Relaxed surfaces of Ag2HgSiTe2Se2 (C2)

Miller indices refer to the conventional cell with roughly a = 13.7 Å, b = 6.2 Å, c = 6.1 Å, beta = 115.9°. A slab's termination, or an adsorbate's site, needn't be the most stable one. Unless it was free, the lattice is the bulk crystal's, which may come from another functional.

A (100) slab (6 Ag, 3 Hg, 6 Se, 3 Si and 6 Te atoms), relaxed in r2SCAN+rVV10:
24
Lattice="5.9301 0 0 0 5.9791 0 0 0 32.5498" pbc="T T F"
Ag 0.064 0.233 8.248
Te 3.974 4.608 8.393
Se 1.935 1.748 8.676
Hg 5.917 3.327 9.985
Si 2.955 0.271 10.084
Se 4.473 1.361 11.397
Te 1.672 4.776 11.712
Ag 3.176 2.849 13.075
Ag 5.556 5.798 13.271
Te 1.077 1.787 14.611
Se 4.276 4.384 14.976
Hg 2.802 0.398 16.275
Si 5.767 3.254 16.275
Se 1.329 4.384 17.574
Te 4.527 1.787 17.939
Ag 0.048 5.798 19.279
Ag 2.428 2.849 19.475
Te 3.933 4.776 20.838
Se 1.132 1.361 21.153
Si 2.649 0.271 22.466
Hg 5.618 3.327 22.565
Se 3.669 1.748 23.874
Te 1.631 4.608 24.157
Ag 5.541 0.233 24.302

A (100) slab (6 Ag, 3 Hg, 6 Se, 3 Si and 6 Te atoms), relaxed in r2SCAN+rVV10:
24
Lattice="5.9301 0 0 0 5.9791 0 0 0 32.6058" pbc="T T F"
Ag 0.054 0.111 8.304
Te 1.671 2.119 8.4
Se 4.511 4.188 8.756
Hg 3.183 0.344 10.01
Si 0.16 3.265 10.129
Se 1.544 4.526 11.441
Te 4.94 1.698 11.754
Ag 2.788 2.822 13.03
Ag 0.368 5.777 13.39
Te 4.131 4.741 14.67
Se 1.565 1.516 14.962
Si 2.965 0.326 16.303
Hg 0 3.405 16.303
Se 4.365 1.516 17.644
Te 1.799 4.741 17.936
Ag 5.562 5.777 19.215
Ag 3.142 2.822 19.576
Te 0.99 1.698 20.852
Se 4.386 4.526 21.165
Si 5.77 3.265 22.477
Hg 2.747 0.344 22.595
Se 1.419 4.188 23.85
Te 4.259 2.119 24.206
Ag 5.876 0.111 24.302

A (20-1) slab (12 Ag, 6 Hg, 12 Se, 6 Si and 12 Te atoms), relaxed in r2SCAN+rVV10 with the first 22 atoms held:
48
Lattice="7.4454 0 0 -2.6439 10.9519 0 0 0 30.2084" pbc="T T F"
Se 1.009 4.471 11.709
Se 3.41 9.947 11.709
Hg 6.002 3.481 12.469
Hg 0.957 8.957 12.469
Se 2.667 0.48 13.23
Se 5.068 5.956 13.23
Ag 0.151 0.057 13.551
Ag 2.552 5.533 13.551
Te 6.001 1.93 14.751
Te 0.957 7.406 14.751
Si 3.583 1.351 15.104
Si -1.462 6.827 15.104
Te 2.37 3.522 15.458
Te 4.771 8.998 15.458
Ag -0.088 3.426 16.658
Ag 2.312 8.902 16.658
Se 3.563 0.087 16.978
Se 5.963 5.563 16.978
Hg 3.511 4.573 17.739
Hg -1.534 10.049 17.739
Se 0.176 1.572 18.5
Se 2.577 7.048 18.5
Se 0.29 5.029 7.719
Se 2.272 10.625 7.904
Hg 2.99 8.3 8.374
Ag 5.767 3.995 8.772
Te 0.731 1.124 8.926
Ag -0.083 10.145 8.948
Te 3.529 5.904 9.284
Si 0.994 5.641 9.72
Si 6.014 0.362 9.849
Te -0.263 7.813 10.274
Te 4.533 2.345 10.402
Ag 4.509 7.645 11.221
Ag 1.758 2.005 11.278
Ag 5.193 0.737 18.93
Ag 0.125 6.361 18.947
Te 3.472 2.849 19.914
Te -1.438 8.423 19.989
Si 3.517 8.099 20.36
Si 1.049 2.251 20.502
Te -0.42 4.355 20.837
Te 2.564 10.207 21.21
Ag -0.094 10.361 21.371
Ag 4.362 4.724 21.557
Hg 1.535 5.743 21.874
Se 1.038 1.19 22.399
Se 3.622 6.971 22.452

A (001) slab (12 Ag, 6 Hg, 12 Se, 6 Si and 12 Te atoms), relaxed in r2SCAN+rVV10 with the first 22 atoms held:
48
Lattice="7.3147 0 0 -2.4274 10.9138 0 0 0 30.5469" pbc="T T F"
Te 0.765 0.959 11.673
Te 3.209 6.416 11.673
Hg 3.338 1.363 12.582
Hg 5.782 6.82 12.582
Te -0.121 4.631 13.492
Te 2.322 10.088 13.492
Ag 7.265 0.146 14.157
Ag 2.394 5.603 14.157
Se 3.623 3.308 14.509
Se -1.248 8.765 14.509
Si 5.724 3.645 15.273
Si 0.852 9.102 15.273
Se 6.871 1.854 16.038
Se 2 7.311 16.038
Ag 2.087 2.465 16.39
Ag 4.53 7.922 16.39
Te 5.481 5.398 17.055
Te 0.609 10.855 17.055
Hg 5.61 0.346 17.965
Hg 0.739 5.803 17.965
Te 2.15 3.614 18.874
Te 4.594 9.071 18.874
Te -0.29 10.767 7.629
Te 4.807 5.331 7.821
Hg 4.059 7.807 8.263
Se 1.422 4.206 8.9
Ag 3.929 1.117 9.061
Se 3.654 10.108 9.115
Ag -0.256 6.134 9.273
Si -1.378 10.215 9.747
Si 3.404 4.626 9.864
Se -0.351 8.328 10.616
Se 4.678 2.889 10.661
Ag -0.028 3.562 10.925
Ag 2.194 8.946 10.95
Ag 4.668 4.651 19.61
Ag -0.183 10.094 19.611
Se 5.944 2.313 19.902
Se 0.974 7.731 19.948
Si 3.14 7.915 20.67
Si 0.699 2.845 20.811
Ag -0.558 6.136 21.306
Ag 4.744 0.709 21.422
Se 2.065 1.014 21.48
Se 4.18 6.184 21.613
Hg -2.278 10.583 22.314
Te 0.507 4.148 22.824
Te 2.76 9.352 22.81

A (110) slab (12 Ag, 6 Hg, 12 Se, 6 Si and 12 Te atoms), relaxed in r2SCAN+rVV10 with the first 22 atoms held:
48
Lattice="7.3147 0 0 -2.771 10.9552 0 0 0 30.4859" pbc="T T F"
Se 2.56 0.588 11.438
Se 4.832 6.066 11.438
Hg 6.093 3.893 12.562
Hg 1.05 9.37 12.562
Te 1.351 4.711 13.128
Te 3.623 10.189 13.128
Ag 2.166 2.12 13.466
Ag 4.438 7.597 13.466
Te 4.681 2.593 14.544
Te -0.361 8.07 14.544
Si 6.151 0.659 15.182
Si 1.108 6.136 15.182
Se 0.937 1.348 15.655
Se 3.209 6.825 15.655
Ag 4.745 4.82 16.134
Ag -0.298 10.297 16.134
Se -0.039 5.052 16.8
Se 2.233 10.53 16.8
Hg 1.222 2.879 17.924
Hg 3.494 8.357 17.924
Te 3.795 3.698 18.49
Te -1.248 9.175 18.49
Te 4.052 0.529 7.501
Te -1.115 5.857 7.517
Hg -1.05 10.304 7.992
Ag 1.582 9.045 8.545
Te 2.553 3.696 8.698
Ag -0.12 3.778 8.904
Te 4.323 8.861 9.059
Si -1.338 6.949 9.664
Si 3.699 1.785 9.781
Se 5.862 2.189 10.408
Se 0.722 7.651 10.444
Ag 0.113 0.117 10.628
Ag 2.324 5.561 10.605
Ag 4.701 1.113 18.888
Ag -0.657 6.457 18.923
Te 1.996 7.092 19.886
Te -0.071 1.586 20.022
Si 3.606 5.231 20.525
Si -1.467 10.452 20.678
Se 0.841 10.818 21.027
Ag 0.028 4.067 21.149
Se 5.595 5.924 21.265
Ag 2.964 9.028 21.431
Hg 3.145 2.132 21.868
Se 2.413 4.433 22.364
Se -2.264 9.744 22.594

A (001) slab (12 Ag, 6 Hg, 12 Se, 6 Si and 12 Te atoms), relaxed in r2SCAN+rVV10:
48
Lattice="5.9791 0 0 0 13.3519 0 0 0 30.5469" pbc="T T F"
Te 2.402 8.983 7.552
Te 4.979 1.978 7.78
Hg 3.058 0.25 8.291
Se 4.557 6.107 8.695
Ag 0.298 9.588 8.966
Ag 3.385 3.864 9.171
Se 1.035 12.452 9.187
Si 3.335 7.833 9.528
Si 0.157 1.16 9.917
Se 1.392 2.948 10.557
Se 4.49 9.477 10.708
Ag 5.604 5.02 10.78
Ag 2.886 11.541 10.865
Te 1.83 6.739 11.319
Te 4.539 0.324 11.682
Hg 0.458 8.814 12.571
Hg 3.222 2.591 12.72
Te 4.758 4.764 13.416
Te 1.768 11.166 13.418
Ag 2.714 6.788 13.896
Ag 5.858 13.081 14.04
Se 1.356 1.893 14.557
Se 4.498 8.564 14.66
Si 0.264 3.788 15.239
Si 3.253 10.355 15.308
Se 1.508 5.58 15.887
Se 4.345 12.251 15.99
Ag 2.868 1.063 16.507
Ag 5.704 7.356 16.651
Te 4.758 2.978 17.129
Te 1.768 9.38 17.131
Hg 0.233 11.553 17.827
Hg 3.448 5.33 17.976
Te 1.549 0.468 18.865
Te 4.82 7.405 19.228
Ag 5.875 2.603 19.682
Se 1.5 4.667 19.839
Ag 2.614 9.123 19.767
Se 4.381 11.196 19.99
Si 3.146 12.984 20.63
Si 0.345 6.311 21.019
Se 4.025 1.691 21.359
Ag 0.396 10.28 21.376
Ag 3.288 4.556 21.58
Se 1.567 8.037 21.852
Hg 0.069 0.542 22.256
Te 1.989 12.166 22.767
Te 5.392 5.161 22.995

A (100) slab (8 Ag, 4 Hg, 8 Se, 4 Si and 8 Te atoms), relaxed in r2SCAN+rVV10 with the first 10 atoms held:
32
Lattice="5.9301 0 0 0 5.9791 0 0 0 38.6091" pbc="T T F"
Hg 2.802 0.381 16.275
Si 5.767 3.303 16.275
Se 1.278 4.468 17.569
Te 4.544 1.802 17.875
Ag 2.462 2.877 19.291
Ag 0.015 5.866 19.319
Te 3.863 4.791 20.735
Se 1.199 1.479 21.04
Si 2.64 0.313 22.334
Hg 5.605 3.371 22.334
Ag 0.064 0.281 8.251
Te 3.974 4.652 8.388
Se 1.936 1.796 8.674
Hg 5.918 3.38 9.985
Si 2.956 0.317 10.077
Se 4.482 1.401 11.387
Te 1.657 4.843 11.712
Ag 3.168 2.906 13.024
Ag 5.557 5.89 13.308
Te 1.112 1.849 14.622
Se 4.276 4.409 14.953
Se 4.131 1.419 23.656
Te 1.365 4.839 23.987
Ag 2.85 2.9 25.301
Ag 5.239 5.896 25.585
Te 0.82 1.854 26.897
Se 3.925 4.39 27.222
Si 5.451 3.307 28.532
Hg 2.489 0.39 28.624
Se 0.541 4.786 29.935
Te 4.434 1.663 30.221
Ag 2.413 3.27 30.359

A (100) slab (8 Ag, 4 Hg, 8 Se, 4 Si and 8 Te atoms), relaxed in r2SCAN+rVV10 with the first 10 atoms held:
32
Lattice="5.9301 0 0 0 5.9791 0 0 0 38.665" pbc="T T F"
Si 2.965 0.313 16.303
Hg 0 3.371 16.303
Se 4.406 1.479 17.597
Te 1.742 4.791 17.902
Ag 3.142 2.877 19.346
Ag 5.59 5.866 19.319
Te 1.061 1.802 20.763
Se 4.326 4.468 21.068
Hg 2.802 0.381 22.362
Si 5.767 3.303 22.362
Ag 0.044 0.118 8.296
Te 1.665 2.123 8.393
Se 4.505 4.19 8.749
Hg 3.177 0.343 10.003
Si 0.155 3.268 10.122
Se 1.522 4.546 11.438
Te 4.94 1.696 11.744
Ag 2.79 2.841 12.989
Ag 0.356 5.792 13.414
Te 4.127 4.724 14.674
Se 1.596 1.531 14.946
Se 1.207 4.521 23.719
Te 4.605 1.735 23.991
Ag 2.446 2.802 25.251
Ag 0.012 5.83 25.676
Te 3.793 4.685 26.921
Se 1.281 1.557 27.227
Si 2.647 0.279 28.543
Hg 5.555 3.333 28.662
Se 4.227 1.201 29.916
Te 1.137 5.112 30.272
Ag 2.759 3.107 30.369
